Relaxed structures from a DFT study of La on Cu's site in Cu (Fm-3m)

They can include metastable forms and reference structures, such as a clean host or a free molecule. Learned potentials proposed many of the starting structures, and made any amorphous part.

A periodic cell (Cu215La), relaxed in r2SCAN:
216
Lattice="0 10.7276 10.7276 10.7276 0 10.7276 10.7276 10.7276 0" pbc="T T T"
La 0 0 0
Cu 1.928 1.928 0
Cu 3.634 3.634 0
Cu 5.364 5.364 0
Cu 7.094 7.094 0
Cu 8.8 8.8 0
Cu 3.611 1.811 1.811
Cu 1.811 3.611 1.811
Cu 5.375 3.582 1.796
Cu 3.582 5.375 1.796
Cu 7.146 5.353 1.796
Cu 5.353 7.146 1.796
Cu 8.917 7.116 1.811
Cu 7.116 8.917 1.811
Cu 1.928 0 1.928
Cu 0 1.928 1.928
Cu 10.728 8.8 1.928
Cu 8.8 10.728 1.928
Cu 3.634 0 3.634
Cu 1.811 1.811 3.611
Cu 5.375 1.796 3.582
Cu 0 3.634 3.634
Cu 3.588 3.588 3.588
Cu 7.152 3.576 3.576
Cu 1.796 5.375 3.582
Cu 5.364 5.364 3.581
Cu 8.932 5.353 3.582
Cu 7.14 7.14 3.588
Cu 10.728 7.094 3.634
Cu 3.576 7.152 3.576
Cu 5.353 8.932 3.582
Cu 8.917 8.917 3.611
Cu 7.094 10.728 3.634
Cu 10.728 10.728 3.563
Cu 5.364 0 5.364
Cu 3.582 1.796 5.375
Cu 7.146 1.796 5.353
Cu 1.796 3.582 5.375
Cu 5.364 3.581 5.364
Cu 8.932 3.582 5.353
Cu 0 5.364 5.364
Cu 3.581 5.364 5.364
Cu 7.146 5.364 5.364
Cu 10.728 5.364 5.364
Cu 1.796 7.146 5.353
Cu 5.364 7.146 5.364
Cu 8.932 7.146 5.375
Cu 3.582 8.932 5.353
Cu 7.146 8.932 5.375
Cu 10.728 8.939 5.366
Cu 5.364 10.728 5.364
Cu 8.939 10.728 5.366
Cu 12.516 10.728 5.366
Cu 10.728 12.516 5.366
Cu 7.094 0 7.094
Cu 5.353 1.796 7.146
Cu 8.917 1.811 7.116
Cu 7.14 3.588 7.14
Cu 10.728 3.634 7.094
Cu 1.796 5.353 7.146
Cu 5.364 5.364 7.146
Cu 8.932 5.375 7.146
Cu 0 7.094 7.094
Cu 3.588 7.14 7.14
Cu 1.811 8.917 7.116
Cu 5.375 8.932 7.146
Cu 3.634 10.728 7.094
Cu 10.728 10.728 7.149
Cu 3.576 3.576 7.152
Cu 7.152 7.152 7.152
Cu 10.728 7.154 7.154
Cu 14.303 7.152 7.152
Cu 8.941 8.941 7.154
Cu 12.514 8.941 7.154
Cu 7.154 10.728 7.154
Cu 14.301 10.728 7.154
Cu 8.941 12.514 7.154
Cu 12.514 12.514 7.154
Cu 7.152 14.303 7.152
Cu 10.728 14.301 7.154
Cu 8.8 0 8.8
Cu 10.728 1.928 8.8
Cu 0 8.8 8.8
Cu 1.928 10.728 8.8
Cu 7.116 1.811 8.917
Cu 5.353 3.582 8.932
Cu 8.917 3.611 8.917
Cu 3.582 5.353 8.932
Cu 7.146 5.375 8.932
Cu 10.728 5.366 8.939
Cu 1.811 7.116 8.917
Cu 5.375 7.146 8.932
Cu 8.941 7.154 8.941
Cu 12.514 7.154 8.941
Cu 3.611 8.917 8.917
Cu 7.154 8.941 8.941
Cu 10.728 8.94 8.94
Cu 14.301 8.941 8.941
Cu 5.366 10.728 8.939
Cu 8.94 10.728 8.94
Cu 12.515 10.728 8.94
Cu 16.089 10.728 8.939
Cu 7.154 12.514 8.941
Cu 10.728 12.515 8.94
Cu 14.301 12.514 8.941
Cu 8.941 14.301 8.941
Cu 12.514 14.301 8.941
Cu 10.728 16.089 8.939
Cu 8.8 1.928 10.728
Cu 7.094 3.634 10.728
Cu 10.728 3.563 10.728
Cu 5.364 5.364 10.728
Cu 8.939 5.366 10.728
Cu 12.516 5.366 10.728
Cu 3.634 7.094 10.728
Cu 10.728 7.149 10.728
Cu 7.154 7.154 10.728
Cu 14.301 7.154 10.728
Cu 1.928 8.8 10.728
Cu 5.366 8.939 10.728
Cu 8.94 8.94 10.728
Cu 12.515 8.94 10.728
Cu 16.089 8.939 10.728
Cu 3.563 10.728 10.728
Cu 7.149 10.728 10.728
Cu 10.728 10.728 10.728
Cu 14.306 10.728 10.728
Cu 17.892 10.728 10.728
Cu 5.366 12.516 10.728
Cu 8.94 12.515 10.728
Cu 12.515 12.515 10.728
Cu 16.089 12.516 10.728
Cu 7.154 14.301 10.728
Cu 10.728 14.306 10.728
Cu 14.301 14.301 10.728
Cu 8.939 16.089 10.728
Cu 12.516 16.089 10.728
Cu 10.728 17.892 10.728
Cu 10.728 5.366 12.516
Cu 8.941 7.154 12.514
Cu 12.514 7.154 12.514
Cu 7.154 8.941 12.514
Cu 10.728 8.94 12.515
Cu 14.301 8.941 12.514
Cu 5.366 10.728 12.516
Cu 8.94 10.728 12.515
Cu 12.515 10.728 12.515
Cu 16.089 10.728 12.516
Cu 7.154 12.514 12.514
Cu 10.728 12.515 12.515
Cu 14.301 12.514 12.514
Cu 17.844 12.538 12.538
Cu 8.941 14.301 12.514
Cu 12.514 14.301 12.514
Cu 16.08 14.31 12.523
Cu 19.645 14.339 12.538
Cu 10.728 16.089 12.516
Cu 14.31 16.08 12.523
Cu 17.873 16.103 12.523
Cu 12.538 17.844 12.538
Cu 16.103 17.873 12.523
Cu 14.339 19.645 12.538
Cu 7.152 7.152 14.303
Cu 10.728 7.154 14.301
Cu 8.941 8.941 14.301
Cu 12.514 8.941 14.301
Cu 7.154 10.728 14.301
Cu 10.728 10.728 14.306
Cu 14.301 10.728 14.301
Cu 8.941 12.514 14.301
Cu 12.514 12.514 14.301
Cu 16.08 12.523 14.31
Cu 19.645 12.538 14.339
Cu 10.728 14.301 14.301
Cu 14.303 14.303 14.303
Cu 17.867 14.315 14.315
Cu 12.523 16.08 14.31
Cu 16.091 16.091 14.309
Cu 19.66 16.103 14.31
Cu 14.315 17.867 14.315
Cu 12.538 19.645 14.339
Cu 16.103 19.66 14.31
Cu 10.728 8.939 16.089
Cu 8.939 10.728 16.089
Cu 12.516 10.728 16.089
Cu 10.728 12.516 16.089
Cu 14.31 12.523 16.08
Cu 17.873 12.523 16.103
Cu 12.523 14.31 16.08
Cu 16.091 14.309 16.091
Cu 19.66 14.31 16.103
Cu 14.309 16.091 16.091
Cu 17.874 16.091 16.091
Cu 12.523 17.873 16.103
Cu 16.091 17.874 16.091
Cu 19.66 17.873 16.08
Cu 14.31 19.66 16.103
Cu 17.873 19.66 16.08
Cu 12.538 12.538 17.844
Cu 19.645 19.645 17.844
Cu 10.728 10.728 17.892
Cu 16.103 12.523 17.873
Cu 14.315 14.315 17.867
Cu 12.523 16.103 17.873
Cu 16.091 16.091 17.874
Cu 19.66 16.08 17.873
Cu 17.867 17.867 17.867
Cu 16.08 19.66 17.873
Cu 14.339 12.538 19.645
Cu 12.538 14.339 19.645
Cu 19.645 17.844 19.645
Cu 17.844 19.645 19.645
Cu 16.103 14.31 19.66
Cu 14.31 16.103 19.66
Cu 17.873 16.08 19.66
Cu 16.08 17.873 19.66
